Relaxed structures: I41/amd TiO2(112) on Pnma Sb2Se3(100)

3 cells of TiO2(112) on 2 of Sb2Se3(100), with [3-1-1] along [010]; the film is strained by +4.7% and +1.1% in the plane and −3.4% along its normal. The learned potential PET-MAD placed the film on the substrate, for up to three pairs of terminations. DFT then relaxed up to 6 Å on each side of the interface, with the rest of the substrate held and the rest of the film rigid, and the same atoms of each slab alone.

The strained slab of I41/amd TiO2(112) alone (96 O and 48 Ti atoms), relaxed in r2SCAN+rVV10:
144
Lattice="-7.983 0 0 -3.9915 -11.6356 0 0 0 30.72" pbc="T T F"
O -6.123 -9.796 6.577
O -3.311 -8.655 6.57
O -2.132 -5.917 6.577
O -7.303 -4.776 6.569
O -6.125 -2.038 6.578
O -3.312 -0.897 6.57
Ti -4.925 -8.806 7.519
Ti -8.916 -4.927 7.519
Ti -4.925 -1.048 7.519
Ti -6.314 -11.38 7.558
Ti -10.306 -7.501 7.559
Ti -6.315 -3.623 7.559
O -7.79 -11.122 8.522
O -4.66 -10.25 8.506
O -3.799 -7.244 8.522
O -8.652 -6.372 8.506
O -7.79 -3.366 8.523
O -4.66 -2.493 8.506
O -9.262 -8.767 8.743
O -6.233 -7.804 8.716
O -5.27 -4.888 8.743
O -2.241 -3.925 8.716
O -1.279 -1.01 8.743
O -6.232 -0.046 8.716
Ti -11.918 -11.549 9.716
Ti -7.927 -7.671 9.716
Ti -3.935 -3.792 9.716
Ti -9.127 -10.441 9.754
Ti -5.135 -6.562 9.754
Ti -1.144 -2.683 9.754
O -7.718 -9.294 10.644
O -3.726 -5.415 10.644
O -7.718 -1.537 10.644
O -10.773 -10.233 10.676
O -6.782 -6.355 10.675
O -2.79 -2.476 10.676
O -5.218 -10.767 11.051
O -4.318 -7.795 11.079
O -9.21 -6.888 11.051
O -8.309 -3.917 11.079
O -5.218 -3.01 11.051
O -4.318 -0.038 11.079
Ti -6.949 -10.507 11.962
Ti -4.064 -9.501 11.994
Ti -2.957 -6.629 11.962
Ti -8.055 -5.622 11.994
Ti -6.949 -2.75 11.962
Ti -4.064 -1.744 11.994
O -5.778 -9.249 12.919
O -10.7 -8.312 12.895
O -9.769 -5.37 12.919
O -6.708 -4.433 12.895
O -5.777 -1.492 12.919
O -2.717 -0.555 12.895
O -11.251 -10.691 13.323
O -8.194 -9.751 13.296
O -7.259 -6.813 13.323
O -4.202 -5.873 13.296
O -3.268 -2.934 13.323
O -8.194 -1.994 13.296
Ti -9.904 -9.5 14.216
Ti -7.019 -8.494 14.248
Ti -5.913 -5.622 14.216
Ti -3.027 -4.615 14.248
Ti -1.921 -1.743 14.216
Ti -7.019 -0.737 14.248
O -9.664 -11.184 15.149
O -5.672 -7.305 15.149
O -1.681 -3.427 15.149
O -8.733 -8.242 15.173
O -4.741 -4.363 15.173
O -0.75 -0.485 15.173
O -6.223 -9.685 15.577
O -3.166 -8.744 15.55
O -2.232 -5.806 15.577
O -7.158 -4.866 15.55
O -6.223 -1.927 15.577
O -3.166 -0.987 15.55
Ti -5.983 -11.365 16.502
Ti -4.876 -8.493 16.47
Ti -9.974 -7.487 16.502
Ti -8.868 -4.615 16.47
Ti -5.983 -3.608 16.502
Ti -4.876 -0.736 16.47
O -7.696 -11.113 17.427
O -4.636 -10.177 17.404
O -3.705 -7.235 17.427
O -8.627 -6.298 17.404
O -7.696 -3.356 17.427
O -4.636 -2.42 17.404
O -10.113 -11.616 17.804
O -9.178 -8.678 17.831
O -6.121 -7.737 17.804
O -5.187 -4.799 17.831
O -2.13 -3.859 17.804
O -1.195 -0.92 17.831
Ti -11.823 -11.365 18.724
Ti -7.832 -7.486 18.724
Ti -3.84 -3.608 18.724
Ti -8.938 -10.358 18.756
Ti -4.946 -6.48 18.756
Ti -0.955 -2.601 18.756
O -7.582 -9.201 19.638
O -3.59 -5.322 19.638
O -7.582 -1.444 19.638
O -10.676 -10.106 19.665
O -6.684 -6.228 19.665
O -2.693 -2.349 19.665
O -5.11 -10.641 20.042
O -9.102 -6.762 20.042
O -5.11 -2.884 20.042
O -8.178 -11.572 20.074
O -4.187 -7.693 20.074
O -8.178 -3.815 20.074
Ti -6.756 -10.448 20.959
Ti -3.993 -9.313 20.998
Ti -2.765 -6.569 20.959
Ti -7.985 -5.434 20.998
Ti -6.756 -2.691 20.959
Ti -3.993 -1.556 20.998
O -5.676 -9.174 21.983
O -10.601 -8.234 21.952
O -9.668 -5.295 21.983
O -6.609 -4.355 21.952
O -5.676 -1.417 21.983
O -2.618 -0.477 21.952
O -11.244 -10.594 22.231
O -8.077 -9.765 22.215
O -7.252 -6.716 22.231
O -4.085 -5.887 22.215
O -3.261 -2.837 22.231
O -8.077 -2.008 22.215
Ti -9.578 -9.519 23.141
Ti -5.587 -5.64 23.141
Ti -1.595 -1.762 23.141
Ti -7.005 -8.185 23.188
Ti -3.013 -4.307 23.188
Ti -7.005 -0.428 23.188
O -9.769 -11.106 24.134
O -8.624 -8.334 24.138
O -5.777 -7.228 24.134
O -4.632 -4.455 24.138
O -1.786 -3.349 24.134
O -0.641 -0.577 24.138
